Relaxed crystal structures

Nb3Bi (P4/nmm), relaxed in r2SCAN:
{"group": "P4/nmm", "origin": 2, "cell": {"a": 3.43, "c": 14.685}, "sites": [["Bi", "2c", 0.25, 0.25, 0.1155], ["Nb", "2c", 0.25, 0.25, 0.7635], ["Nb", "2c", 0.25, 0.25, 0.337], ["Nb", "2c", 0.25, 0.25, 0.5552]]}

Nb3Pb (P4/nmm), relaxed in r2SCAN:
{"group": "P4/nmm", "origin": 2, "cell": {"a": 3.363, "c": 14.979}, "sites": [["Pb", "2c", 0.25, 0.25, 0.1047], ["Nb", "2c", 0.25, 0.25, 0.7618], ["Nb", "2c", 0.25, 0.25, 0.3375], ["Nb", "2c", 0.25, 0.25, 0.5566]]}

Nb3Sb2 (I4/mmm), relaxed in r2SCAN:
{"group": "I4/mmm", "cell": {"a": 3.513, "c": 16.974}, "sites": [["Nb", "2a", 0, 0, 0], ["Nb", "4e", 0, 0, 0.4066], ["Sb", "4e", 0, 0, 0.1756]]}

Nb6AuBi (Pmma), relaxed in r2SCAN:
{"group": "Pmma", "cell": {"a": 4.736, "b": 4.716, "c": 14.675}, "sites": [["Bi", "2e", 0.25, 0, 0.1025], ["Au", "2f", 0.25, 0.5, 0.8797], ["Nb", "2e", 0.25, 0, 0.771], ["Nb", "2f", 0.25, 0.5, 0.2289], ["Nb", "2e", 0.25, 0, 0.3314], ["Nb", "2f", 0.25, 0.5, 0.6649], ["Nb", "2e", 0.25, 0, 0.5583], ["Nb", "2f", 0.25, 0.5, 0.4409]]}

Nb6AuBi (Cmcm), relaxed in r2SCAN:
{"group": "Cmcm", "cell": {"a": 4.73, "b": 28.766, "c": 4.729}, "sites": [["Bi", "4c", 0, 0.7969, 0.25], ["Au", "4c", 0, 0.6935, 0.25], ["Nb", "4c", 0, 0.1385, 0.25], ["Nb", "4c", 0, 0.9148, 0.25], ["Nb", "4c", 0, 0.0297, 0.25], ["Nb", "4c", 0, 0.3617, 0.25], ["Nb", "4c", 0, 0.5844, 0.25], ["Nb", "4c", 0, 0.47, 0.25]]}

Nb6PbTe (Cmcm), relaxed in r2SCAN:
{"group": "Cmcm", "cell": {"a": 4.841, "b": 30.247, "c": 4.826}, "sites": [["Pb", "4c", 0, 0.8077, 0.25], ["Te", "4c", 0, 0.6783, 0.25], ["Nb", "4c", 0, 0.1287, 0.25], ["Nb", "4c", 0, 0.9197, 0.25], ["Nb", "4c", 0, 0.0266, 0.25], ["Nb", "4c", 0, 0.3715, 0.25], ["Nb", "4c", 0, 0.578, 0.25], ["Nb", "4c", 0, 0.4729, 0.25]]}

Nb6AuTe (Cmcm), relaxed in r2SCAN:
{"group": "Cmcm", "cell": {"a": 4.767, "b": 27.9, "c": 4.76}, "sites": [["Au", "4c", 0, 0.8027, 0.25], ["Te", "4c", 0, 0.701, 0.25], ["Nb", "4c", 0, 0.1421, 0.25], ["Nb", "4c", 0, 0.9127, 0.25], ["Nb", "4c", 0, 0.0307, 0.25], ["Nb", "4c", 0, 0.358, 0.25], ["Nb", "4c", 0, 0.587, 0.25], ["Nb", "4c", 0, 0.4696, 0.25]]}

Nb6AgTe (Cmcm), relaxed in r2SCAN:
{"group": "Cmcm", "cell": {"a": 4.759, "b": 28.201, "c": 4.748}, "sites": [["Te", "4c", 0, 0.8014, 0.25], ["Ag", "4c", 0, 0.6997, 0.25], ["Nb", "4c", 0, 0.1398, 0.25], ["Nb", "4c", 0, 0.9143, 0.25], ["Nb", "4c", 0, 0.0303, 0.25], ["Nb", "4c", 0, 0.3602, 0.25], ["Nb", "4c", 0, 0.5869, 0.25], ["Nb", "4c", 0, 0.4694, 0.25]]}

Nb6AgBi (Cmcm), relaxed in r2SCAN:
{"group": "Cmcm", "cell": {"a": 4.733, "b": 28.988, "c": 4.728}, "sites": [["Bi", "4c", 0, 0.8002, 0.25], ["Ag", "4c", 0, 0.6967, 0.25], ["Nb", "4c", 0, 0.1365, 0.25], ["Nb", "4c", 0, 0.9158, 0.25], ["Nb", "4c", 0, 0.0295, 0.25], ["Nb", "4c", 0, 0.3635, 0.25], ["Nb", "4c", 0, 0.5842, 0.25], ["Nb", "4c", 0, 0.4701, 0.25]]}

Nb6HgBi (Cmcm), relaxed in r2SCAN:
{"group": "Cmcm", "cell": {"a": 4.776, "b": 28.911, "c": 4.767}, "sites": [["Bi", "4c", 0, 0.8009, 0.25], ["Hg", "4c", 0, 0.6962, 0.25], ["Nb", "4c", 0, 0.1358, 0.25], ["Nb", "4c", 0, 0.9162, 0.25], ["Nb", "4c", 0, 0.0293, 0.25], ["Nb", "4c", 0, 0.3643, 0.25], ["Nb", "4c", 0, 0.584, 0.25], ["Nb", "4c", 0, 0.4705, 0.25]]}

TaNb5HgBi (Cmcm), relaxed in r2SCAN:
{"group": "Cmcm", "cell": {"a": 4.772, "b": 28.882, "c": 4.776}, "sites": [["Bi", "4c", 0, 0.801, 0.25], ["Hg", "4c", 0, 0.6962, 0.25], ["Nb", "4c", 0, 0.1353, 0.25], ["Nb", "4c", 0, 0.9164, 0.25], ["Ta", "4c", 0, 0.0294, 0.25], ["Nb", "4c", 0, 0.3641, 0.25], ["Nb", "4c", 0, 0.5843, 0.25], ["Nb", "4c", 0, 0.4705, 0.25]]}

Nb4W2AgBi (Cmcm), relaxed in r2SCAN:
{"group": "Cmcm", "cell": {"a": 4.62, "b": 29.27, "c": 4.617}, "sites": [["Bi", "4c", 0, 0.7999, 0.25], ["Ag", "4c", 0, 0.6972, 0.25], ["Nb", "4c", 0, 0.1348, 0.25], ["Nb", "4c", 0, 0.918, 0.25], ["W", "4c", 0, 0.0288, 0.25], ["Nb", "4c", 0, 0.365, 0.25], ["W", "4c", 0, 0.581, 0.25], ["Nb", "4c", 0, 0.4714, 0.25]]}

Nb6AgBi (Pm-3), relaxed in r2SCAN:
{"group": "Pm-3", "cell": {"a": 5.296}, "sites": [["Ag", "1a", 0, 0, 0], ["Bi", "1b", 0.5, 0.5, 0.5], ["Nb", "6f", 0.2466, 0, 0.5]]}

Nb3Ag (Pm-3n), relaxed in r2SCAN:
{"group": "Pm-3n", "cell": {"a": 5.226}, "sites": [["Nb", "6c", 0.25, 0, 0.5], ["Ag", "2a", 0, 0, 0]]}

Nb6AgBi (P4/nmm), relaxed in r2SCAN:
{"group": "P4/nmm", "origin": 2, "cell": {"a": 3.376, "c": 27.671}, "sites": [["Bi", "2c", 0.25, 0.25, 0.0619], ["Nb", "2c", 0.25, 0.25, 0.87], ["Nb", "2c", 0.25, 0.25, 0.1839], ["Nb", "2c", 0.25, 0.25, 0.7593], ["Nb", "2c", 0.25, 0.25, 0.3022], ["Nb", "2c", 0.25, 0.25, 0.6403], ["Nb", "2c", 0.25, 0.25, 0.4139], ["Ag", "2c", 0.25, 0.25, 0.5266]]}
